Relaxed structures from a DFT study of interstitial Ru at the Lomer edge dislocation in Si (Fd-3m)

They can include metastable forms and reference structures, such as a clean host or a free molecule. Learned potentials proposed many of the starting structures, and made any amorphous part.

The defect in the dipole's cell (RuSi560, charge -2), relaxed in r2SCAN:
561
Lattice="19.118 -19.3038 -1.9265 19.1181 19.3038 1.9234 0 0 15.3992" pbc="T T T"
Si 19.271 -17.184 0.039
Si 17.425 -15.82 0.015
Si 21.263 -15.824 0.015
Si 15.894 -11.688 -0.002
Si 19.631 -11.738 0
Si 23.472 -11.728 -0.001
Si 12.127 -11.567 -0.003
Si 25.445 -10.368 -0.002
Si 14.049 -10.301 -0.001
Si 17.781 -10.323 -0.001
Si 21.55 -10.344 -0.002
Si 8.266 -6.475 -0.001
Si 12.108 -6.477 -0.002
Si 15.817 -6.315 -0.001
Si 19.516 -6.198 -0.002
Si 23.372 -6.172 -0.002
Si 27.31 -6.051 -0.002
Si 31.176 -6.098 -0.003
Si 10.188 -5.242 -0.001
Si 6.484 -5.023 -0.001
Si 13.891 -5.027 -0.001
Si 17.566 -4.817 -0.002
Si 21.375 -4.808 -0.002
Si 33.2 -4.818 -0.002
Si 25.253 -4.746 -0.003
Si 29.238 -4.59 -0.003
Ru 34.169 -1.6 -0.004
Si 9.015 -1.247 -0.001
Si 11.393 -1.25 -0.001
Si 5.449 -0.76 0
Si 14.974 -0.763 -0.002
Si 31.87 -0.795 -0.004
Si 1.619 -0.696 0
Si 18.844 -0.707 -0.002
Si 22.717 -0.666 -0.002
Si 26.664 -0.553 -0.002
Si 36.293 -0.491 -0.001
Si 33.325 -3.306 1.795
Si 35.647 -1.889 1.836
Si 18.86 -18.571 1.928
Si 17.599 -14.474 1.934
Si 21.42 -14.47 1.939
Si 19.544 -13.096 1.932
Si 23.411 -13.12 1.931
Si 15.831 -12.998 1.926
Si 10.191 -9.019 1.923
Si 14.045 -9.016 1.924
Si 17.777 -8.987 1.924
Si 21.543 -8.956 1.925
Si 25.437 -8.938 1.926
Si 29.29 -8.943 1.935
Si 8.259 -7.752 1.924
Si 12.122 -7.752 1.924
Si 15.887 -7.627 1.924
Si 19.618 -7.564 1.924
Si 23.457 -7.571 1.925
Si 27.354 -7.492 1.927
Si 10.195 -3.995 1.924
Si 6.587 -3.721 1.924
Si 13.803 -3.725 1.925
Si 17.377 -3.46 1.923
Si 21.192 -3.437 1.923
Si 25.112 -3.348 1.922
Si 8.509 -2.479 1.923
Si 11.884 -2.482 1.926
Si 4.997 -2.093 1.922
Si 15.394 -2.098 1.923
Si 19.183 -2.052 1.923
Si 23.027 -2.024 1.924
Si 31.364 -1.988 1.942
Si 26.996 -1.915 1.925
Si 7.953 1.9 1.926
Si 12.45 1.898 1.924
Si 3.963 2.033 1.928
Si 16.45 2.025 1.923
Si 20.309 2.058 1.923
Si 24.11 2.096 1.921
Si 34.588 2.1 1.911
Si 31.042 2.442 1.91
Si 27.65 2.451 1.902
Si 10.199 3.115 1.925
Si 6.059 3.349 1.927
Si 14.344 3.347 1.924
Si 18.291 3.442 1.924
Si 22.123 3.461 1.923
Si 25.725 3.703 1.916
Si 32.961 3.698 1.92
Si 29.347 3.959 1.912
Si 8.256 7.483 1.924
Si 12.128 7.489 1.924
Si 16.032 7.579 1.924
Si 19.873 7.57 1.923
Si 23.611 7.621 1.922
Si 27.382 7.737 1.921
Si 10.185 8.926 1.924
Si 14.051 8.944 1.924
Si 17.95 8.968 1.924
Si 21.722 8.987 1.923
Si 25.459 9.004 1.922
Si 29.314 9.003 1.922
Si 23.667 13 1.923
Si 19.943 13.134 1.923
Si 16.063 13.169 1.924
Si 18.078 14.532 1.923
Si 21.915 14.497 1.923
Si 29.183 -3.159 1.956
Si 17.387 -15.848 3.845
Si 15.892 -11.685 3.849
Si 12.125 -11.569 3.847
Si 14.046 -10.3 3.849
Si 8.269 -6.476 3.849
Si 12.11 -6.477 3.849
Si 15.82 -6.313 3.849
Si 19.521 -6.195 3.848
Si 23.383 -6.168 3.85
Si 31.274 -6.013 3.832
Si 10.19 -5.242 3.849
Si 6.487 -5.025 3.848
Si 13.893 -5.027 3.849
Si 17.569 -4.817 3.848
Si 21.382 -4.806 3.848
Si 25.271 -4.743 3.849
Si 33.337 -4.676 3.775
Si 9.003 -1.246 3.849
Si 11.384 -1.246 3.849
Si 5.413 -0.761 3.849
Si 14.973 -0.763 3.848
Si 1.541 -0.701 3.844
Si 18.843 -0.707 3.849
Si 22.714 -0.665 3.848
Si 31.945 -0.58 3.804
Si 35.922 -0.647 3.822
Si 26.654 -0.548 3.846
Si 7.55 0.547 3.849
Si 12.839 0.546 3.849
Si 3.607 0.674 3.848
Si 16.78 0.671 3.849
Si 20.653 0.713 3.848
Si 24.527 0.764 3.849
Si 34.092 0.755 3.817
Si 28.131 1.232 3.839
Si 30.516 1.23 3.845
Si 14.218 4.746 3.849
Si 18.11 4.814 3.848
Si 21.928 4.819 3.847
Si 25.617 5.01 3.84
Si 33.025 5.01 3.84
Si 29.324 5.216 3.835
Si 12.156 6.042 3.85
Si 16.108 6.176 3.849
Si 19.976 6.201 3.848
Si 23.688 6.304 3.845
Si 27.403 6.456 3.842
Si 31.24 6.459 3.845
Si 21.713 10.328 3.846
Si 25.452 10.291 3.846
Si 14.042 10.381 3.847
Si 17.941 10.363 3.847
Si 23.609 11.682 3.846
Si 16.022 11.754 3.842
Si 19.869 11.755 3.844
Si 18.281 15.91 3.842
Si 22.121 15.858 3.846
Si 20.312 17.264 3.841
Si 19.21 -17.239 3.851
Si 21.222 -15.856 3.851
Si 19.631 -11.735 3.855
Si 23.474 -11.724 3.854
Si 25.447 -10.367 3.853
Si 17.779 -10.321 3.85
Si 21.55 -10.342 3.853
Si 27.324 -6.058 3.862
Si 29.267 -4.606 3.86
Si 10.198 4.577 3.85
Si 6.178 4.746 3.853
Si 8.234 6.039 3.852
Si 12.091 11.804 3.859
Si 33.467 -3.335 5.75
Si 18.847 -18.584 5.773
Si 17.575 -14.496 5.773
Si 21.401 -14.488 5.772
Si 19.527 -13.111 5.773
Si 23.397 -13.132 5.772
Si 15.825 -12.999 5.773
Si 10.191 -9.02 5.774
Si 14.044 -9.015 5.773
Si 17.778 -8.985 5.774
Si 21.549 -8.95 5.774
Si 25.443 -8.937 5.779
Si 29.313 -8.918 5.772
Si 8.26 -7.752 5.774
Si 12.121 -7.752 5.774
Si 15.887 -7.626 5.774
Si 19.62 -7.562 5.773
Si 23.464 -7.567 5.774
Si 27.361 -7.492 5.781
Si 10.191 -3.995 5.774
Si 6.579 -3.722 5.774
Si 13.801 -3.723 5.774
Si 17.383 -3.459 5.773
Si 21.209 -3.434 5.773
Si 25.155 -3.341 5.772
Si 29.307 -3.118 5.766
Si 8.502 -2.48 5.773
Si 11.88 -2.48 5.774
Si 4.983 -2.097 5.773
Si 15.397 -2.098 5.773
Si 19.192 -2.052 5.773
Si 23.049 -2.02 5.773
Si 35.569 -1.998 5.752
Si 27.053 -1.897 5.771
Si 31.57 -1.891 5.759
Si 7.942 1.897 5.775
Si 12.448 1.898 5.774
Si 3.94 2.025 5.775
Si 16.448 2.025 5.774
Si 20.305 2.058 5.773
Si 24.101 2.099 5.773
Si 34.516 2.08 5.754
Si 27.628 2.466 5.765
Si 31.007 2.468 5.769
Si 10.194 3.114 5.775
Si 6.045 3.344 5.775
Si 14.342 3.347 5.774
Si 18.288 3.442 5.774
Si 22.116 3.463 5.774
Si 25.707 3.714 5.77
Si 32.93 3.714 5.769
Si 29.317 3.982 5.769
Si 8.253 7.48 5.781
Si 12.129 7.49 5.775
Si 16.033 7.58 5.773
Si 19.873 7.572 5.772
Si 23.612 7.62 5.77
Si 27.382 7.735 5.768
Si 10.182 8.921 5.782
Si 14.052 8.947 5.773
Si 17.95 8.97 5.771
Si 21.723 8.988 5.77
Si 25.459 9.003 5.77
Si 29.312 9.003 5.771
Si 23.674 12.995 5.772
Si 19.963 13.123 5.77
Si 16.093 13.169 5.759
Si 18.102 14.517 5.757
Si 21.924 14.494 5.768
Si 19.209 -17.239 7.696
Si 21.222 -15.857 7.693
Si 17.387 -15.848 7.7
Si 15.892 -11.685 7.698
Si 19.631 -11.736 7.691
Si 23.472 -11.728 7.692
Si 12.125 -11.569 7.7
Si 25.444 -10.373 7.694
Si 14.046 -10.301 7.698
Si 17.78 -10.322 7.696
Si 21.55 -10.344 7.693
Si 8.269 -6.476 7.699
Si 12.11 -6.476 7.698
Si 15.821 -6.312 7.698
Si 19.525 -6.194 7.698
Si 23.392 -6.164 7.698
Si 27.346 -6.035 7.697
Si 31.276 -6.024 7.697
Si 10.19 -5.241 7.699
Si 6.487 -5.025 7.699
Si 13.893 -5.026 7.698
Si 17.572 -4.817 7.698
Si 21.388 -4.806 7.698
Si 25.283 -4.739 7.697
Si 33.335 -4.718 7.698
Si 29.307 -4.568 7.697
Si 9 -1.246 7.698
Si 11.382 -1.245 7.699
Si 5.407 -0.765 7.699
Si 14.973 -0.764 7.698
Si 1.534 -0.708 7.699
Si 18.844 -0.707 7.698
Si 22.718 -0.665 7.698
Si 35.903 -0.67 7.696
Si 31.962 -0.555 7.697
Si 26.663 -0.547 7.697
Si 7.544 0.545 7.699
Si 12.838 0.546 7.698
Si 3.599 0.669 7.699
Si 16.78 0.671 7.698
Si 20.654 0.714 7.698
Si 24.529 0.765 7.698
Si 34.097 0.765 7.696
Si 28.126 1.239 7.697
Si 30.511 1.239 7.697
Si 10.195 4.576 7.699
Si 6.17 4.74 7.7
Si 14.218 4.746 7.699
Si 18.108 4.815 7.698
Si 21.924 4.821 7.698
Si 25.61 5.016 7.697
Si 33.019 5.012 7.697
Si 29.313 5.226 7.697
Si 8.229 6.034 7.702
Si 12.156 6.042 7.699
Si 16.108 6.177 7.699
Si 19.973 6.204 7.699
Si 23.683 6.308 7.697
Si 27.394 6.464 7.697
Si 31.234 6.461 7.696
Si 21.718 10.323 7.698
Si 25.455 10.287 7.697
Si 14.053 10.386 7.697
Si 17.945 10.366 7.695
Si 23.612 11.679 7.697
Si 12.129 11.842 7.69
Si 16.028 11.761 7.688
Si 19.876 11.752 7.695
Si 22.111 15.848 7.696
Si 18.281 15.876 7.69
Si 20.302 17.257 7.692
Si 18.86 -18.571 9.618
Si 17.599 -14.475 9.611
Si 21.419 -14.473 9.607
Si 19.543 -13.097 9.613
Si 23.409 -13.123 9.614
Si 15.831 -12.999 9.621
Si 10.191 -9.019 9.624
Si 14.046 -9.016 9.623
Si 17.778 -8.987 9.622
Si 21.546 -8.956 9.619
Si 25.44 -8.941 9.614
Si 29.312 -8.919 9.622
Si 8.26 -7.752 9.624
Si 12.122 -7.752 9.623
Si 15.888 -7.627 9.622
Si 19.62 -7.564 9.621
Si 23.462 -7.571 9.619
Si 27.359 -7.495 9.612
Si 10.191 -3.995 9.623
Si 6.579 -3.722 9.624
Si 13.802 -3.723 9.623
Si 17.383 -3.459 9.622
Si 21.209 -3.435 9.622
Si 25.155 -3.341 9.622
Si 33.467 -3.335 9.645
Si 29.307 -3.118 9.628
Si 8.502 -2.48 9.623
Si 11.88 -2.48 9.623
Si 4.983 -2.097 9.626
Si 15.397 -2.098 9.623
Si 19.192 -2.052 9.623
Si 23.049 -2.02 9.622
Si 35.569 -1.998 9.641
Si 27.053 -1.897 9.623
Si 31.57 -1.891 9.634
Si 7.941 1.896 9.623
Si 12.448 1.897 9.623
Si 3.939 2.023 9.623
Si 16.448 2.025 9.623
Si 20.305 2.058 9.623
Si 24.101 2.099 9.623
Si 34.516 2.08 9.639
Si 27.627 2.466 9.628
Si 31.006 2.468 9.626
Si 10.194 3.113 9.623
Si 6.043 3.341 9.623
Si 14.342 3.346 9.623
Si 18.288 3.443 9.623
Si 22.116 3.464 9.623
Si 25.706 3.715 9.624
Si 32.93 3.714 9.624
Si 29.316 3.982 9.625
Si 8.26 7.488 9.622
Si 12.132 7.493 9.623
Si 16.035 7.583 9.624
Si 19.872 7.574 9.624
Si 23.613 7.619 9.625
Si 27.383 7.735 9.626
Si 10.195 8.935 9.623
Si 14.055 8.951 9.623
Si 17.95 8.976 9.624
Si 21.725 8.986 9.624
Si 25.459 9.002 9.625
Si 29.313 9.003 9.622
Si 23.675 12.994 9.622
Si 19.967 13.118 9.623
Si 16.104 13.152 9.624
Si 18.107 14.515 9.623
Si 21.924 14.491 9.623
Si 19.269 -17.185 11.509
Si 17.425 -15.82 11.531
Si 21.262 -15.826 11.531
Si 15.894 -11.688 11.548
Si 19.631 -11.738 11.544
Si 23.472 -11.729 11.543
Si 12.127 -11.567 11.549
Si 25.445 -10.369 11.543
Si 14.049 -10.301 11.547
Si 17.78 -10.323 11.546
Si 21.55 -10.345 11.545
Si 8.269 -6.476 11.549
Si 12.11 -6.477 11.548
Si 15.82 -6.314 11.547
Si 19.521 -6.197 11.546
Si 23.383 -6.17 11.544
Si 27.323 -6.059 11.531
Si 10.19 -5.242 11.548
Si 6.487 -5.024 11.549
Si 13.893 -5.027 11.547
Si 17.569 -4.817 11.547
Si 21.382 -4.808 11.546
Si 25.27 -4.744 11.544
Si 29.266 -4.607 11.534
Si 9.002 -1.246 11.548
Si 11.384 -1.246 11.548
Si 5.413 -0.761 11.549
Si 14.973 -0.764 11.547
Si 18.843 -0.707 11.547
Si 22.714 -0.665 11.547
Si 26.654 -0.548 11.548
Si 7.549 0.547 11.548
Si 12.839 0.546 11.548
Si 16.78 0.671 11.547
Si 20.653 0.713 11.547
Si 24.526 0.764 11.546
Si 30.515 1.23 11.549
Si 10.198 4.576 11.546
Si 6.177 4.744 11.543
Si 14.219 4.746 11.547
Si 18.11 4.814 11.548
Si 21.927 4.82 11.549
Si 8.233 6.036 11.543
Si 12.158 6.042 11.546
Si 16.109 6.177 11.548
Si 19.975 6.203 11.548
Si 31.24 6.459 11.548
Si 21.717 10.324 11.548
Si 25.453 10.29 11.548
Si 23.611 11.681 11.549
Si 22.111 15.848 11.55
Si 31.274 -6.012 11.562
Si 33.337 -4.674 11.621
Si 1.541 -0.701 11.554
Si 31.943 -0.58 11.59
Si 35.922 -0.646 11.571
Si 3.606 0.674 11.551
Si 34.091 0.755 11.576
Si 28.131 1.232 11.554
Si 25.616 5.011 11.554
Si 33.024 5.01 11.554
Si 29.324 5.216 11.559
Si 23.688 6.304 11.551
Si 27.403 6.456 11.552
Si 14.053 10.386 11.55
Si 17.944 10.366 11.553
Si 12.128 11.841 11.558
Si 16.027 11.762 11.559
Si 19.875 11.753 11.552
Si 18.281 15.877 11.556
Si 20.302 17.257 11.553
Si 29.18 -3.159 13.437
Si 19.057 -18.453 13.475
Si 17.598 -14.483 13.472
Si 21.415 -14.476 13.472
Si 19.54 -13.101 13.472
Si 23.408 -13.124 13.471
Si 15.832 -13.002 13.473
Si 10.191 -9.018 13.473
Si 14.046 -9.016 13.472
Si 17.777 -8.988 13.472
Si 21.544 -8.956 13.47
Si 25.437 -8.939 13.469
Si 29.29 -8.943 13.459
Si 8.259 -7.751 13.474
Si 12.122 -7.752 13.473
Si 15.888 -7.627 13.472
Si 19.618 -7.564 13.472
Si 23.457 -7.571 13.47
Si 27.354 -7.493 13.467
Si 10.195 -3.995 13.473
Si 6.587 -3.722 13.474
Si 13.803 -3.726 13.472
Si 17.377 -3.46 13.472
Si 21.191 -3.437 13.472
Si 25.112 -3.349 13.471
Si 8.509 -2.479 13.474
Si 11.884 -2.482 13.472
Si 4.997 -2.093 13.477
Si 15.394 -2.098 13.472
Si 19.183 -2.053 13.472
Si 23.027 -2.024 13.471
Si 31.359 -1.988 13.451
Si 26.995 -1.916 13.469
Si 7.953 1.899 13.471
Si 12.451 1.898 13.473
Si 3.963 2.033 13.47
Si 16.45 2.025 13.472
Si 20.309 2.058 13.473
Si 24.11 2.096 13.475
Si 34.587 2.1 13.482
Si 31.041 2.442 13.484
Si 27.65 2.451 13.492
Si 10.2 3.115 13.471
Si 6.06 3.349 13.469
Si 14.345 3.347 13.473
Si 18.291 3.442 13.473
Si 22.122 3.461 13.473
Si 25.725 3.703 13.479
Si 32.961 3.698 13.474
Si 29.347 3.959 13.482
Si 8.253 7.479 13.467
Si 12.129 7.489 13.471
Si 16.033 7.58 13.473
Si 19.873 7.571 13.474
Si 23.611 7.622 13.474
Si 27.382 7.737 13.474
Si 10.182 8.92 13.465
Si 14.052 8.947 13.474
Si 17.95 8.97 13.475
Si 21.722 8.989 13.474
Si 25.459 9.004 13.473
Si 29.314 9.003 13.472
Si 23.674 12.997 13.473
Si 19.963 13.123 13.477
Si 16.093 13.17 13.489
Si 18.102 14.518 13.49
Si 21.924 14.495 13.478
Si 33.322 -3.304 13.601
Si 35.651 -1.884 13.558
Si 7.571 0.55 15.398
Si 12.842 0.547 15.398
Si 3.656 0.68 15.399
Si 16.782 0.671 15.397
Si 20.655 0.712 15.397
Si 24.536 0.759 15.397
Si 34.308 0.781 15.396
Si 28.19 1.194 15.396
Si 30.613 1.16 15.397
Si 10.198 4.576 15.398
Si 6.178 4.744 15.398
Si 14.218 4.746 15.398
Si 18.11 4.813 15.398
Si 21.928 4.819 15.398
Si 25.614 5.014 15.397
Si 33.026 5.006 15.396
Si 29.325 5.221 15.397
Si 8.234 6.038 15.397
Si 12.156 6.041 15.397
Si 16.109 6.175 15.398
Si 19.976 6.201 15.398
Si 23.686 6.306 15.397
Si 27.403 6.457 15.397
Si 31.244 6.459 15.396
Si 21.713 10.328 15.399
Si 25.452 10.291 15.398
Si 14.043 10.381 15.399
Si 17.941 10.363 15.4
Si 23.609 11.682 15.399
Si 12.091 11.804 15.388
Si 16.022 11.754 15.405
Si 19.869 11.755 15.402
Si 18.281 15.911 15.405
Si 22.121 15.859 15.4
Si 20.312 17.264 15.405
